Relaxed structures: Fm-3m SrO(100) on I4/m CsAgO(110)

10 cells of SrO(100) on 3 of CsAgO(110), with [03-1] along [1-1-1]; the film is strained by +4.4% and −4.6% in the plane and +0.1% along its normal. The learned potential PET-MAD placed the film on the substrate, for up to three pairs of terminations. DFT then relaxed up to 6 Å on each side of the interface, with the rest of the substrate held and the rest of the film rigid, and the same atoms of each slab alone.

The interface (36 Ag, 36 Cs, 106 O and 70 Sr atoms), relaxed in r2SCAN+rVV10:
248
Lattice="-3.0746 7.156 0 -15.3729 -7.156 0 0 0 50.4" pbc="T T F"
Cs -15.369 -4.863 6.691
Cs -12.292 -2.274 6.7
Cs -6.142 -2.274 6.7
Cs -12.295 2.293 6.691
Cs -6.146 2.293 6.691
Cs -3.068 4.882 6.7
Ag -15.369 0.006 7.047
Ag -9.22 0.006 7.047
Ag -3.071 0.006 7.047
O -12.301 -5.094 7.067
O -15.366 -2.047 7.075
O -9.217 -2.047 7.075
O -9.227 2.062 7.067
O -3.077 2.062 7.067
O -6.143 5.109 7.075
Ag -12.296 -5.084 9.108
Ag -15.373 -2.052 9.118
Ag -9.224 -2.052 9.118
Ag -9.222 2.072 9.108
Ag -3.073 2.072 9.108
Ag -6.15 5.104 9.118
O -12.298 -5.102 11.154
O -15.373 -2.039 11.169
O -9.224 -2.039 11.169
Ag -15.373 0.007 11.165
Ag -9.224 0.007 11.165
Ag -3.075 0.007 11.165
O -9.224 2.054 11.154
O -3.075 2.054 11.154
O -6.149 5.117 11.169
Cs -15.373 -4.988 11.274
Cs -12.298 -2.159 11.282
Cs -6.149 -2.159 11.282
Cs -12.298 2.168 11.274
Cs -6.149 2.168 11.274
Cs -3.075 4.997 11.282
Cs -12.298 -4.997 14.103
Cs -15.373 -2.168 14.112
Cs -9.224 -2.168 14.112
Cs -9.224 2.159 14.103
Cs -3.075 2.159 14.103
Cs -6.149 4.988 14.112
O -15.373 -5.117 14.217
O -12.298 -2.054 14.232
O -6.149 -2.054 14.232
Ag -12.298 -0.007 14.221
Ag -6.149 -0.007 14.221
O -12.298 2.039 14.217
O -6.149 2.039 14.217
O -3.075 5.102 14.232
Ag -3.075 7.149 14.221
Ag -15.373 -5.106 16.263
Ag -12.298 -2.05 16.278
Ag -6.149 -2.05 16.278
Ag -12.298 2.05 16.263
Ag -6.149 2.05 16.263
Ag -3.075 5.106 16.278
Ag -15.373 -7.149 18.321
O -15.373 -5.102 18.31
O -12.298 -2.039 18.325
O -6.149 -2.039 18.325
Ag -12.298 0.007 18.321
Ag -6.149 0.007 18.321
O -12.298 2.054 18.31
O -6.149 2.054 18.31
O -3.075 5.117 18.325
Cs -12.298 -4.988 18.43
Cs -15.373 -2.159 18.438
Cs -9.224 -2.159 18.438
Cs -9.224 2.168 18.43
Cs -3.075 2.168 18.43
Cs -6.149 4.997 18.438
Cs -15.373 -4.997 21.259
Cs -12.298 -2.168 21.268
Cs -6.149 -2.168 21.268
Cs -12.298 2.159 21.259
Cs -6.149 2.159 21.259
Cs -3.075 4.988 21.268
O -12.297 -5.079 21.434
O -15.383 -2.006 21.438
O -9.209 -2.049 21.381
Ag -15.375 0.039 21.417
Ag -9.224 -0.003 21.373
Ag -3.073 -0.044 21.417
O -9.238 2.042 21.379
O -3.064 2.001 21.436
O -6.15 5.073 21.437
Ag -9.289 -2.023 23.433
Ag -9.149 2.014 23.432
Ag -12.312 -5.061 23.496
Ag -15.439 -1.892 23.492
Ag -2.998 1.887 23.49
Ag -6.126 5.055 23.497
Cs -15.378 -4.893 25.309
Cs -12.467 -1.946 25.293
Cs -5.964 1.941 25.291
Cs -3.053 4.887 25.311
O -12.361 -4.883 25.546
Cs -6.048 -2.322 25.48
O -9.425 -2.044 25.485
O -15.485 -1.917 25.547
Ag -9.214 -0.004 25.458
O -2.944 1.912 25.546
O -9.003 2.036 25.483
Cs -12.384 2.314 25.479
O -6.069 4.877 25.547
Ag -2.937 -0.183 25.698
Ag -15.494 0.178 25.699
Sr -12.793 -4.373 28.108
Sr -15.613 -2.163 28.1
Sr -2.815 2.156 28.1
Sr -5.635 4.366 28.108
O -15.489 -4.684 28.197
O -12.959 -1.828 28.211
Sr -10.322 -1.477 28.167
Sr -8.106 1.47 28.166
O -5.469 1.822 28.211
O -2.939 4.678 28.198
O -10.214 -4.006 28.318
O -7.75 -1.037 28.336
O -2.604 -0.311 28.334
O -15.823 0.304 28.334
O -10.678 1.031 28.337
O -8.214 3.999 28.318
Sr -5.243 -0.651 28.396
Sr -18.438 -0.003 28.356
Sr -13.184 0.644 28.397
Sr -10.752 3.575 28.359
Sr -15.508 -4.629 30.751
O -12.887 -4.321 30.76
Sr -10.301 -3.944 30.81
O -15.653 -2.164 30.758
Sr -13.046 -1.85 30.767
O -10.417 -1.453 30.763
Sr -7.837 -1.049 30.817
O -5.216 -0.683 30.807
Sr -2.6 -0.337 30.816
O -18.438 -0.003 30.78
Sr -15.828 0.33 30.816
O -13.212 0.677 30.808
Sr -10.59 1.042 30.818
O -8.011 1.446 30.763
Sr -5.381 1.843 30.766
O -2.775 2.158 30.758
O -10.751 3.575 30.79
Sr -8.126 3.937 30.81
O -5.541 4.314 30.76
Sr -2.92 4.623 30.751
O -15.517 -4.655 33.361
Sr -12.903 -4.297 33.361
O -10.29 -3.939 33.361
Sr -15.67 -2.15 33.361
O -13.057 -1.792 33.361
Sr -10.444 -1.434 33.361
O -7.83 -1.077 33.361
Sr -5.217 -0.719 33.361
O -2.603 -0.361 33.361
Sr -18.438 -0.003 33.361
O -15.824 0.355 33.361
Sr -13.211 0.712 33.361
O -10.597 1.07 33.361
Sr -7.984 1.428 33.361
O -5.371 1.786 33.361
Sr -2.757 2.144 33.361
Sr -10.751 3.575 33.361
O -8.138 3.933 33.361
Sr -5.524 4.29 33.361
O -2.911 4.648 33.361
Sr -15.517 -4.655 35.939
O -12.903 -4.297 35.939
Sr -10.29 -3.939 35.939
O -15.67 -2.15 35.939
Sr -13.057 -1.792 35.939
O -10.444 -1.434 35.939
Sr -7.83 -1.077 35.939
O -5.217 -0.719 35.939
Sr -2.603 -0.361 35.939
O -18.438 -0.003 35.939
Sr -15.824 0.355 35.939
O -13.211 0.712 35.939
Sr -10.597 1.07 35.939
O -7.984 1.428 35.939
Sr -5.371 1.786 35.939
O -2.757 2.144 35.939
O -10.751 3.575 35.939
Sr -8.138 3.933 35.939
O -5.524 4.29 35.939
Sr -2.911 4.648 35.939
O -15.517 -4.655 38.517
Sr -12.903 -4.297 38.517
O -10.29 -3.939 38.517
Sr -15.67 -2.15 38.517
O -13.057 -1.792 38.517
Sr -10.444 -1.434 38.517
O -7.83 -1.077 38.517
Sr -5.217 -0.719 38.517
O -2.603 -0.361 38.517
Sr -18.438 -0.003 38.517
O -15.824 0.355 38.517
Sr -13.211 0.712 38.517
O -10.597 1.07 38.517
Sr -7.984 1.428 38.517
O -5.371 1.786 38.517
Sr -2.757 2.144 38.517
Sr -10.751 3.575 38.517
O -8.138 3.933 38.517
Sr -5.524 4.29 38.517
O -2.911 4.648 38.517
Sr -15.513 -4.655 41.095
O -12.91 -4.298 41.095
Sr -10.286 -3.939 41.095
O -15.677 -2.151 41.095
Sr -13.054 -1.792 41.095
O -10.45 -1.435 41.095
Sr -7.827 -1.077 41.095
O -5.223 -0.72 41.095
Sr -2.6 -0.361 41.095
Sr -15.821 0.355 41.095
O -13.217 0.712 41.095
Sr -10.594 1.07 41.095
O -7.99 1.427 41.095
Sr -5.367 1.786 41.095
O -2.764 2.143 41.095
O -10.758 3.574 41.095
Sr -8.134 3.933 41.095
O -5.531 4.29 41.095
Sr -2.907 4.648 41.095
O -3.071 7.152 41.095
O -15.519 -4.66 43.571
Sr -12.905 -4.299 43.643
O -10.292 -3.944 43.571
Sr -15.672 -2.152 43.643
O -13.059 -1.797 43.571
Sr -10.445 -1.436 43.643
O -7.833 -1.082 43.571
Sr -5.218 -0.721 43.643
O -2.606 -0.366 43.571
Sr -18.439 -0.005 43.643
O -15.827 0.35 43.571
Sr -13.212 0.711 43.643
O -10.6 1.065 43.571
Sr -7.985 1.426 43.643
O -5.373 1.781 43.571
Sr -2.759 2.142 43.643
Sr -10.752 3.573 43.643
O -8.14 3.928 43.571
Sr -5.526 4.289 43.643
O -2.913 4.643 43.571

The strained slab of Fm-3m SrO(100) alone (70 O and 70 Sr atoms), relaxed in r2SCAN+rVV10:
140
Lattice="-3.0746 7.156 0 -15.3729 -7.156 0 0 0 28.8" pbc="T T F"
Sr -12.899 -4.296 6.71
Sr -15.666 -2.149 6.71
Sr -10.44 -1.433 6.71
Sr -5.213 -0.718 6.71
Sr -18.433 -0.002 6.71
Sr -13.207 0.714 6.71
Sr -7.98 1.429 6.71
Sr -2.753 2.145 6.71
Sr -10.747 3.576 6.71
Sr -5.52 4.292 6.71
O -15.513 -4.654 6.769
O -10.286 -3.938 6.769
O -13.053 -1.792 6.769
O -7.826 -1.076 6.769
O -2.6 -0.361 6.769
O -15.82 0.355 6.769
O -10.593 1.071 6.769
O -5.367 1.786 6.769
O -8.134 3.933 6.769
O -2.907 4.649 6.769
O -12.9 -4.295 9.227
O -15.667 -2.148 9.227
O -10.44 -1.433 9.227
O -5.213 -0.717 9.227
O -18.434 -0.002 9.227
O -13.207 0.714 9.227
O -7.98 1.43 9.227
O -2.754 2.145 9.227
O -10.747 3.576 9.227
O -5.521 4.292 9.227
Sr -15.512 -4.653 9.254
Sr -10.285 -3.937 9.254
Sr -13.053 -1.79 9.254
Sr -7.826 -1.075 9.254
Sr -2.599 -0.359 9.254
Sr -15.82 0.356 9.254
Sr -10.593 1.072 9.254
Sr -5.366 1.788 9.254
Sr -8.133 3.934 9.254
Sr -2.906 4.65 9.254
O -15.512 -4.652 11.822
Sr -12.899 -4.294 11.822
O -10.285 -3.937 11.822
Sr -15.666 -2.148 11.822
O -13.052 -1.79 11.822
Sr -10.439 -1.432 11.822
O -7.825 -1.074 11.822
Sr -5.212 -0.716 11.822
O -2.599 -0.359 11.822
Sr -18.433 -0.001 11.822
O -15.819 0.357 11.822
Sr -13.206 0.715 11.822
O -10.593 1.073 11.822
Sr -7.979 1.43 11.822
O -5.366 1.788 11.822
Sr -2.752 2.146 11.822
Sr -10.746 3.577 11.822
O -8.133 3.935 11.822
Sr -5.519 4.293 11.822
O -2.906 4.651 11.822
Sr -15.512 -4.652 14.4
O -12.899 -4.294 14.4
Sr -10.285 -3.937 14.4
O -15.666 -2.148 14.4
Sr -13.052 -1.79 14.4
O -10.439 -1.432 14.4
Sr -7.825 -1.074 14.4
O -5.212 -0.716 14.4
Sr -2.599 -0.359 14.4
O -18.433 -0.001 14.4
Sr -15.819 0.357 14.4
O -13.206 0.715 14.4
Sr -10.593 1.073 14.4
O -7.979 1.43 14.4
Sr -5.366 1.788 14.4
O -2.752 2.146 14.4
O -10.746 3.577 14.4
Sr -8.133 3.935 14.4
O -5.519 4.293 14.4
Sr -2.906 4.651 14.4
O -15.512 -4.652 16.978
Sr -12.899 -4.294 16.978
O -10.285 -3.937 16.978
Sr -15.666 -2.148 16.978
O -13.052 -1.79 16.978
Sr -10.439 -1.432 16.978
O -7.825 -1.074 16.978
Sr -5.212 -0.716 16.978
O -2.599 -0.359 16.978
Sr -18.433 -0.001 16.978
O -15.819 0.357 16.978
Sr -13.206 0.715 16.978
O -10.593 1.073 16.978
Sr -7.979 1.43 16.978
O -5.366 1.788 16.978
Sr -2.752 2.146 16.978
Sr -10.746 3.577 16.978
O -8.133 3.935 16.978
Sr -5.519 4.293 16.978
O -2.906 4.651 16.978
Sr -15.508 -4.652 19.556
O -12.905 -4.295 19.557
Sr -10.282 -3.937 19.556
O -15.672 -2.149 19.557
Sr -13.049 -1.79 19.556
O -10.445 -1.433 19.557
Sr -7.822 -1.074 19.556
O -5.218 -0.717 19.557
Sr -2.595 -0.359 19.556
O -18.439 -0.002 19.557
Sr -15.816 0.357 19.556
O -13.212 0.714 19.557
Sr -10.589 1.073 19.556
O -7.986 1.43 19.557
Sr -5.362 1.788 19.556
O -2.759 2.145 19.557
O -10.753 3.576 19.557
Sr -8.129 3.935 19.556
O -5.526 4.292 19.557
Sr -2.903 4.651 19.556
O -15.514 -4.657 22.033
O -10.287 -3.942 22.033
O -13.055 -1.795 22.033
O -7.828 -1.079 22.033
O -2.601 -0.364 22.033
O -15.822 0.352 22.033
O -10.595 1.068 22.033
O -5.368 1.783 22.033
O -8.135 3.93 22.033
O -2.908 4.646 22.033
Sr -12.9 -4.296 22.105
Sr -15.667 -2.149 22.105
Sr -10.44 -1.434 22.105
Sr -5.213 -0.718 22.105
Sr -18.434 -0.003 22.105
Sr -13.207 0.713 22.105
Sr -7.98 1.429 22.105
Sr -2.754 2.144 22.105
Sr -10.748 3.575 22.105
Sr -5.521 4.291 22.105
